Relaxed structures from a DFT study of gaseous SnHBr2; name: dibromohydridotin

They can include metastable forms and fragments. An ion may have rearranged or come apart. Learned potentials proposed many of the starting structures.

The neutral form of SnHBr2 (2 Br, 1 H and 1 Sn atoms, doublet), relaxed in ωB97X-D3(BJ):
4
pbc="F F F"
Sn -0.321 -0.556 0.061
H -1.404 0.384 1.017
Br -0.188 0.517 -2.153
Br 1.913 -0.344 1.076

The cation of SnHBr2 (2 Br, 1 H and 1 Sn atoms, charge +1, singlet), relaxed in ωB97X-D3(BJ):
4
pbc="F F F"
Sn -0.147 0.072 0.117
H -1.376 0.665 1.092
Br -0.317 0.076 -2.233
Br 1.84 -0.814 1.024

The anion of SnHBr2 (2 Br, 1 H and 1 Sn atoms, charge -1, singlet), relaxed in ωB97X-D3(BJ):
4
pbc="F F F"
Sn -0.456 -0.826 0.031
H -1.24 0.491 0.938
Br -0.178 0.669 -2.109
Br 1.873 -0.334 1.14
